Relaxed structures from a DFT study of the reaction Cl* + H* → HCl(g) (recombinative desorption) at facing atoms of two dimer rows (Ge-Cl and Ge-H) on otherwise H-covered Si(001)-2×1

They can include metastable forms and reference structures, such as a clean host or a free molecule. Learned potentials proposed many of the starting structures, and made any amorphous part.

A slab (ClGe2H47Si110), relaxed in r2SCAN+rVV10 with the first 64 atoms held:
160
Lattice="15.3748 0 0 0 15.3748 0 0 0 22.5" pbc="T T F"
H 1.922 0.789 6
H 5.766 0.789 6
H 9.609 0.789 6
H 13.453 0.789 6
H 1.922 3.055 6
H 5.766 3.055 6
H 9.609 3.055 6
H 13.453 3.055 6
H 1.922 4.633 6
H 5.766 4.633 6
H 9.609 4.633 6
H 13.453 4.633 6
H 1.922 6.899 6
H 5.766 6.899 6
H 9.609 6.899 6
H 13.453 6.899 6
H 1.922 8.476 6
H 5.766 8.476 6
H 9.609 8.476 6
H 13.453 8.476 6
H 1.922 10.742 6
H 5.766 10.742 6
H 9.609 10.742 6
H 13.453 10.742 6
H 1.922 12.32 6
H 5.766 12.32 6
H 9.609 12.32 6
H 13.453 12.32 6
H 1.922 14.586 6
H 5.766 14.586 6
H 9.609 14.586 6
H 13.453 14.586 6
Si 1.922 1.922 6.968
Si 5.766 1.922 6.968
Si 9.609 1.922 6.968
Si 13.453 1.922 6.968
Si 1.922 5.766 6.968
Si 5.766 5.766 6.968
Si 9.609 5.766 6.968
Si 13.453 5.766 6.968
Si 1.922 9.609 6.968
Si 5.766 9.609 6.968
Si 9.609 9.609 6.968
Si 13.453 9.609 6.968
Si 1.922 13.453 6.968
Si 5.766 13.453 6.968
Si 9.609 13.453 6.968
Si 13.453 13.453 6.968
Si 0 1.922 8.327
Si 3.844 1.922 8.327
Si 7.687 1.922 8.327
Si 11.531 1.922 8.327
Si 0 5.766 8.327
Si 3.844 5.766 8.327
Si 7.687 5.766 8.327
Si 11.531 5.766 8.327
Si 0 9.609 8.327
Si 3.844 9.609 8.327
Si 7.687 9.609 8.327
Si 11.531 9.609 8.327
Si 0 13.453 8.327
Si 3.844 13.453 8.327
Si 7.687 13.453 8.327
Si 11.531 13.453 8.327
Si 3.877 0 9.684
Si 7.655 0 9.684
Si 11.565 0 9.684
Si 15.341 0 9.684
Si 3.873 3.843 9.682
Si 7.656 3.844 9.684
Si 11.565 3.843 9.683
Si 15.343 3.843 9.683
Si 3.876 7.687 9.685
Si 7.654 7.687 9.685
Si 11.564 7.687 9.686
Si 15.344 7.687 9.686
Si 3.873 11.532 9.682
Si 7.655 11.531 9.684
Si 11.565 11.532 9.683
Si 15.343 11.532 9.683
Si 1.921 0 10.957
Si 9.61 0 10.957
Si 1.92 3.844 10.96
Si 9.611 3.843 10.959
Si 1.924 7.687 10.963
Si 9.608 7.687 10.961
Si 1.92 11.531 10.96
Si 9.612 11.532 10.959
Si 5.766 0 11.125
Si 13.453 0 11.126
Si 5.763 3.838 11.12
Si 13.454 3.841 11.123
Si 5.765 7.687 11.128
Si 13.454 7.687 11.128
Si 5.762 11.537 11.12
Si 13.454 11.534 11.123
Si 1.921 1.921 12.273
Si 9.61 1.921 12.275
Si 1.923 5.764 12.279
Si 9.614 5.765 12.278
Si 1.923 9.611 12.279
Si 9.614 9.61 12.278
Si 1.921 13.454 12.274
Si 9.61 13.454 12.275
Si 5.765 1.92 12.528
Si 13.454 1.921 12.528
Si 5.755 5.757 12.52
Si 13.458 5.76 12.524
Si 5.755 9.617 12.52
Si 13.458 9.615 12.524
Si 5.765 13.454 12.528
Si 13.454 13.453 12.527
Si 0.11 1.921 13.767
Si 3.734 1.917 13.766
Si 7.797 1.917 13.767
Si 11.423 1.921 13.768
Si 3.735 5.744 13.77
Si 7.783 5.717 13.75
Si 0.109 5.762 13.77
Si 11.432 5.759 13.771
Si 0.109 9.612 13.77
Si 3.734 9.631 13.77
Si 11.432 9.616 13.771
Si 7.783 9.658 13.751
Si 0.11 13.453 13.768
Si 3.734 13.458 13.767
Si 7.797 13.458 13.767
Si 11.422 13.453 13.768
Si 0.717 0 14.987
Si 3.125 0 14.988
Si 8.406 0 14.988
Si 10.814 0 14.988
Si 0.719 3.84 14.99
Si 3.127 3.831 14.992
Si 8.406 3.828 14.999
Si 10.814 3.84 14.993
Si 0.686 7.687 14.995
Ge 3.133 7.687 15.031
Ge 8.42 7.687 14.952
Si 10.874 7.687 14.995
Si 0.719 11.534 14.99
Si 3.128 11.544 14.992
Si 8.406 11.548 14.998
Si 10.814 11.535 14.994
H 0.18 0 16.381
H 3.662 0.001 16.38
H 7.869 -0.001 16.381
H 11.351 0 16.381
H 0.18 3.838 16.382
H 3.665 3.832 16.384
H 7.862 3.838 16.387
H 11.353 3.839 16.385
H 0.137 7.687 16.382
H 11.364 7.687 16.403
H 0.181 11.536 16.383
H 3.666 11.542 16.384
H 7.861 11.537 16.386
H 11.352 11.536 16.386
H 3.685 7.688 16.461
Cl 7.602 7.686 16.987

A slab (Ge2H46Si110), relaxed in r2SCAN+rVV10 with the first 64 atoms held:
158
Lattice="15.3748 0 0 0 15.3748 0 0 0 22.5" pbc="T T F"
H 1.922 0.789 6
H 5.766 0.789 6
H 9.609 0.789 6
H 13.453 0.789 6
H 1.922 3.055 6
H 5.766 3.055 6
H 9.609 3.055 6
H 13.453 3.055 6
H 1.922 4.633 6
H 5.766 4.633 6
H 9.609 4.633 6
H 13.453 4.633 6
H 1.922 6.899 6
H 5.766 6.899 6
H 9.609 6.899 6
H 13.453 6.899 6
H 1.922 8.476 6
H 5.766 8.476 6
H 9.609 8.476 6
H 13.453 8.476 6
H 1.922 10.742 6
H 5.766 10.742 6
H 9.609 10.742 6
H 13.453 10.742 6
H 1.922 12.32 6
H 5.766 12.32 6
H 9.609 12.32 6
H 13.453 12.32 6
H 1.922 14.586 6
H 5.766 14.586 6
H 9.609 14.586 6
H 13.453 14.586 6
Si 1.922 1.922 6.968
Si 5.766 1.922 6.968
Si 9.609 1.922 6.968
Si 13.453 1.922 6.968
Si 1.922 5.766 6.968
Si 5.766 5.766 6.968
Si 9.609 5.766 6.968
Si 13.453 5.766 6.968
Si 1.922 9.609 6.968
Si 5.766 9.609 6.968
Si 9.609 9.609 6.968
Si 13.453 9.609 6.968
Si 1.922 13.453 6.968
Si 5.766 13.453 6.968
Si 9.609 13.453 6.968
Si 13.453 13.453 6.968
Si 0 1.922 8.327
Si 3.844 1.922 8.327
Si 7.687 1.922 8.327
Si 11.531 1.922 8.327
Si 0 5.766 8.327
Si 3.844 5.766 8.327
Si 7.687 5.766 8.327
Si 11.531 5.766 8.327
Si 0 9.609 8.327
Si 3.844 9.609 8.327
Si 7.687 9.609 8.327
Si 11.531 9.609 8.327
Si 0 13.453 8.327
Si 3.844 13.453 8.327
Si 7.687 13.453 8.327
Si 11.531 13.453 8.327
Si 3.879 0 9.684
Si 7.656 0 9.683
Si 11.557 0 9.681
Si 15.333 0 9.684
Si 3.889 3.846 9.687
Si 7.669 3.841 9.68
Si 11.556 3.842 9.681
Si 15.336 3.849 9.691
Si 3.888 7.687 9.684
Si 7.663 7.687 9.684
Si 11.549 7.687 9.684
Si 15.322 7.687 9.682
Si 3.889 11.528 9.687
Si 7.669 11.534 9.68
Si 11.556 11.533 9.681
Si 15.336 11.526 9.691
Si 1.918 0 10.948
Si 1.916 7.687 10.935
Si 9.607 0 10.96
Si 1.932 3.834 10.96
Si 9.612 3.855 10.97
Si 9.606 7.688 10.975
Si 1.932 11.541 10.96
Si 9.611 11.52 10.97
Si 5.766 0 11.124
Si 13.443 0 11.125
Si 5.783 3.838 11.12
Si 13.44 3.842 11.122
Si 5.773 7.687 11.126
Si 13.435 7.687 11.128
Si 5.783 11.537 11.12
Si 13.44 11.533 11.122
Si 1.917 1.914 12.277
Si 9.604 1.924 12.27
Si 1.885 5.785 12.275
Si 9.584 5.771 12.294
Si 1.885 9.59 12.274
Si 9.584 9.604 12.295
Si 1.917 13.461 12.277
Si 9.604 13.451 12.27
Si 5.78 1.92 12.526
Si 13.43 1.921 12.525
Si 5.853 5.759 12.516
Si 13.391 5.76 12.522
Si 5.853 9.616 12.517
Si 13.391 9.615 12.522
Si 5.78 13.455 12.526
Si 13.43 13.454 12.525
Si 3.804 5.668 13.707
Si 3.804 9.707 13.707
Si 0.092 1.914 13.756
Si 3.74 1.908 13.758
Si 7.802 1.929 13.775
Si 11.406 1.929 13.775
Si 0.048 5.742 13.754
Si 11.384 5.796 13.794
Si 7.827 5.854 13.837
Si 7.827 9.521 13.837
Si 0.048 9.633 13.754
Si 11.384 9.579 13.794
Si 7.802 13.446 13.775
Si 11.406 13.446 13.775
Si 0.092 13.461 13.756
Si 3.74 13.467 13.758
Ge 2.997 7.687 14.607
Si 0.709 0 14.987
Si 3.117 0 14.992
Si 8.399 0 14.985
Si 10.807 0 14.986
Si 0.692 3.836 14.98
Si 3.095 3.816 14.978
Si 8.382 3.866 14.976
Si 10.793 3.853 14.987
Si 0.577 7.687 14.957
Si 10.723 7.688 15.037
Si 0.692 11.539 14.98
Si 8.383 11.508 14.976
Si 10.793 11.522 14.987
Si 3.096 11.559 14.978
Ge 8.231 7.687 15.422
H 11.447 7.688 16.348
H 0.172 -0.001 16.379
H 3.654 0 16.385
H 7.864 0 16.379
H 11.343 0 16.38
H 0.172 3.846 16.379
H 7.863 3.827 16.376
H 11.332 3.835 16.379
H 3.652 3.875 16.361
H 0.26 7.687 16.413
H 0.172 11.528 16.379
H 3.653 11.501 16.361
H 7.863 11.548 16.376
H 11.332 11.54 16.38

A slab (Ge2H46Si110), relaxed in r2SCAN+rVV10 with the first 64 atoms held:
158
Lattice="15.3748 0 0 0 15.3748 0 0 0 22.5" pbc="T T F"
H 1.922 0.789 6
H 5.766 0.789 6
H 9.609 0.789 6
H 13.453 0.789 6
H 1.922 3.055 6
H 5.766 3.055 6
H 9.609 3.055 6
H 13.453 3.055 6
H 1.922 4.633 6
H 5.766 4.633 6
H 9.609 4.633 6
H 13.453 4.633 6
H 1.922 6.899 6
H 5.766 6.899 6
H 9.609 6.899 6
H 13.453 6.899 6
H 1.922 8.476 6
H 5.766 8.476 6
H 9.609 8.476 6
H 13.453 8.476 6
H 1.922 10.742 6
H 5.766 10.742 6
H 9.609 10.742 6
H 13.453 10.742 6
H 1.922 12.32 6
H 5.766 12.32 6
H 9.609 12.32 6
H 13.453 12.32 6
H 1.922 14.586 6
H 5.766 14.586 6
H 9.609 14.586 6
H 13.453 14.586 6
Si 1.922 1.922 6.968
Si 5.766 1.922 6.968
Si 9.609 1.922 6.968
Si 13.453 1.922 6.968
Si 1.922 5.766 6.968
Si 5.766 5.766 6.968
Si 9.609 5.766 6.968
Si 13.453 5.766 6.968
Si 1.922 9.609 6.968
Si 5.766 9.609 6.968
Si 9.609 9.609 6.968
Si 13.453 9.609 6.968
Si 1.922 13.453 6.968
Si 5.766 13.453 6.968
Si 9.609 13.453 6.968
Si 13.453 13.453 6.968
Si 0 1.922 8.327
Si 3.844 1.922 8.327
Si 7.687 1.922 8.327
Si 11.531 1.922 8.327
Si 0 5.766 8.327
Si 3.844 5.766 8.327
Si 7.687 5.766 8.327
Si 11.531 5.766 8.327
Si 0 9.609 8.327
Si 3.844 9.609 8.327
Si 7.687 9.609 8.327
Si 11.531 9.609 8.327
Si 0 13.453 8.327
Si 3.844 13.453 8.327
Si 7.687 13.453 8.327
Si 11.531 13.453 8.327
Si 3.875 0 9.683
Si 7.652 0 9.684
Si 11.573 0 9.684
Si 15.348 0 9.681
Si 3.862 3.841 9.68
Si 7.642 3.847 9.687
Si 11.57 3.849 9.691
Si 15.35 3.842 9.681
Si 3.868 7.687 9.684
Si 7.643 7.687 9.684
Si 11.583 7.687 9.682
Si 15.357 7.687 9.684
Si 3.862 11.533 9.68
Si 7.643 11.528 9.687
Si 11.57 11.525 9.691
Si 15.35 11.533 9.681
Si 9.613 0 10.948
Si 9.615 7.687 10.936
Si 1.924 0 10.96
Si 9.6 3.834 10.96
Si 1.92 3.855 10.97
Si 1.926 7.687 10.975
Si 1.919 11.52 10.97
Si 9.6 11.54 10.96
Si 5.765 0 11.124
Si 13.463 0 11.125
Si 5.748 3.838 11.12
Si 13.466 3.841 11.122
Si 5.758 7.687 11.126
Si 13.47 7.687 11.128
Si 5.748 11.537 11.12
Si 13.466 11.533 11.122
Si 1.927 1.924 12.27
Si 9.614 1.914 12.277
Si 1.948 5.77 12.295
Si 9.646 5.784 12.274
Si 1.948 9.604 12.295
Si 9.647 9.59 12.275
Si 1.927 13.451 12.27
Si 9.614 13.461 12.277
Si 5.751 1.92 12.526
Si 13.476 1.921 12.525
Si 5.678 5.759 12.517
Si 13.515 5.759 12.522
Si 5.678 9.616 12.516
Si 13.515 9.615 12.522
Si 5.751 13.455 12.526
Si 13.476 13.453 12.525
Si 7.727 5.668 13.707
Si 7.727 9.707 13.707
Si 0.125 1.929 13.775
Si 3.729 1.929 13.775
Si 7.792 1.908 13.758
Si 11.439 1.914 13.756
Si 11.483 5.742 13.754
Si 0.147 5.796 13.794
Si 3.704 5.855 13.838
Si 3.704 9.52 13.837
Si 0.147 9.579 13.794
Si 11.484 9.633 13.754
Si 0.125 13.446 13.775
Si 3.729 13.446 13.775
Si 7.791 13.467 13.758
Si 11.439 13.461 13.756
Ge 8.534 7.688 14.608
Si 0.724 0 14.986
Si 3.132 0 14.985
Si 8.414 0 14.992
Si 10.822 0 14.987
Si 8.435 3.816 14.978
Si 10.839 3.836 14.98
Si 0.738 3.853 14.987
Si 3.149 3.867 14.976
Si 0.809 7.687 15.037
Si 10.954 7.687 14.957
Si 0.739 11.521 14.987
Si 3.149 11.508 14.975
Si 10.84 11.539 14.98
Si 8.436 11.558 14.978
Ge 3.3 7.688 15.423
H 0.085 7.687 16.348
H 0.188 0 16.38
H 3.667 0 16.379
H 7.877 0 16.385
H 11.359 0 16.379
H 0.199 3.834 16.38
H 3.668 3.827 16.376
H 11.359 3.846 16.379
H 7.878 3.873 16.361
H 11.271 7.687 16.413
H 0.199 11.539 16.379
H 3.668 11.548 16.376
H 7.879 11.5 16.361
H 11.359 11.529 16.379

A slab (Ge2H48Si110), relaxed in r2SCAN+rVV10 with the first 64 atoms held:
160
Lattice="15.3748 0 0 0 15.3748 0 0 0 22.5" pbc="T T F"
H 1.922 0.789 6
H 5.766 0.789 6
H 9.609 0.789 6
H 13.453 0.789 6
H 1.922 3.055 6
H 5.766 3.055 6
H 9.609 3.055 6
H 13.453 3.055 6
H 1.922 4.633 6
H 5.766 4.633 6
H 9.609 4.633 6
H 13.453 4.633 6
H 1.922 6.899 6
H 5.766 6.899 6
H 9.609 6.899 6
H 13.453 6.899 6
H 1.922 8.476 6
H 5.766 8.476 6
H 9.609 8.476 6
H 13.453 8.476 6
H 1.922 10.742 6
H 5.766 10.742 6
H 9.609 10.742 6
H 13.453 10.742 6
H 1.922 12.32 6
H 5.766 12.32 6
H 9.609 12.32 6
H 13.453 12.32 6
H 1.922 14.586 6
H 5.766 14.586 6
H 9.609 14.586 6
H 13.453 14.586 6
Si 1.922 1.922 6.968
Si 5.766 1.922 6.968
Si 9.609 1.922 6.968
Si 13.453 1.922 6.968
Si 1.922 5.766 6.968
Si 5.766 5.766 6.968
Si 9.609 5.766 6.968
Si 13.453 5.766 6.968
Si 1.922 9.609 6.968
Si 5.766 9.609 6.968
Si 9.609 9.609 6.968
Si 13.453 9.609 6.968
Si 1.922 13.453 6.968
Si 5.766 13.453 6.968
Si 9.609 13.453 6.968
Si 13.453 13.453 6.968
Si 0 1.922 8.327
Si 3.844 1.922 8.327
Si 7.687 1.922 8.327
Si 11.531 1.922 8.327
Si 0 5.766 8.327
Si 3.844 5.766 8.327
Si 7.687 5.766 8.327
Si 11.531 5.766 8.327
Si 0 9.609 8.327
Si 3.844 9.609 8.327
Si 7.687 9.609 8.327
Si 11.531 9.609 8.327
Si 0 13.453 8.327
Si 3.844 13.453 8.327
Si 7.687 13.453 8.327
Si 11.531 13.453 8.327
Si 3.876 0 9.683
Si 7.655 0 9.683
Si 11.565 0 9.683
Si 15.342 0 9.683
Si 3.875 3.843 9.684
Si 7.656 3.844 9.684
Si 11.564 3.843 9.683
Si 15.342 3.843 9.683
Si 3.877 7.687 9.686
Si 7.654 7.687 9.686
Si 11.563 7.687 9.686
Si 15.343 7.687 9.686
Si 3.875 11.531 9.684
Si 7.656 11.531 9.684
Si 11.564 11.531 9.683
Si 15.342 11.532 9.683
Si 1.921 0 10.957
Si 9.61 0 10.956
Si 1.92 3.844 10.959
Si 9.611 3.844 10.958
Si 1.924 7.687 10.962
Si 9.608 7.687 10.962
Si 1.92 11.531 10.959
Si 9.611 11.531 10.958
Si 5.766 0 11.124
Si 13.453 0 11.125
Si 5.766 3.841 11.123
Si 13.453 3.842 11.123
Si 5.766 7.687 11.129
Si 13.453 7.687 11.127
Si 5.766 11.534 11.123
Si 13.453 11.533 11.123
Si 1.921 1.921 12.273
Si 9.61 1.921 12.273
Si 1.922 5.764 12.277
Si 9.609 5.764 12.277
Si 1.922 9.61 12.277
Si 9.609 9.611 12.277
Si 1.921 13.454 12.273
Si 9.61 13.454 12.273
Si 5.766 1.92 12.526
Si 13.453 1.922 12.527
Si 5.766 5.76 12.527
Si 13.453 5.762 12.525
Si 5.766 9.614 12.527
Si 13.453 9.613 12.525
Si 5.766 13.455 12.526
Si 13.453 13.453 12.527
Si 0.109 1.921 13.767
Si 3.734 1.916 13.766
Si 7.797 1.916 13.765
Si 11.422 1.921 13.766
Si 3.737 5.743 13.765
Si 7.794 5.743 13.764
Si 0.107 5.762 13.769
Si 11.425 5.762 13.769
Si 0.107 9.612 13.769
Si 3.737 9.631 13.765
Si 7.794 9.631 13.765
Si 11.425 9.613 13.769
Si 0.109 13.453 13.767
Si 3.734 13.458 13.766
Si 7.797 13.458 13.765
Si 11.422 13.453 13.766
Si 0.717 0 14.987
Si 3.125 0 14.987
Si 8.406 0 14.987
Si 10.814 0 14.986
Si 0.718 3.841 14.988
Si 3.127 3.832 14.989
Si 8.404 3.832 14.989
Si 10.813 3.841 14.988
Si 0.683 7.687 14.993
Ge 3.13 7.687 15.022
Ge 8.402 7.687 15.023
Si 10.847 7.687 14.992
Si 0.718 11.534 14.988
Si 3.127 11.543 14.989
Si 8.404 11.543 14.989
Si 10.813 11.534 14.989
H 0.18 -0.001 16.38
H 3.662 0 16.381
H 7.869 -0.001 16.38
H 11.35 0 16.38
H 0.182 3.839 16.382
H 3.664 3.835 16.382
H 7.867 3.834 16.382
H 11.348 3.839 16.382
H 0.141 7.687 16.384
H 11.392 7.688 16.382
H 0.182 11.535 16.382
H 3.664 11.54 16.382
H 7.867 11.54 16.382
H 11.348 11.536 16.382
H 3.681 7.688 16.455
H 7.85 7.686 16.456
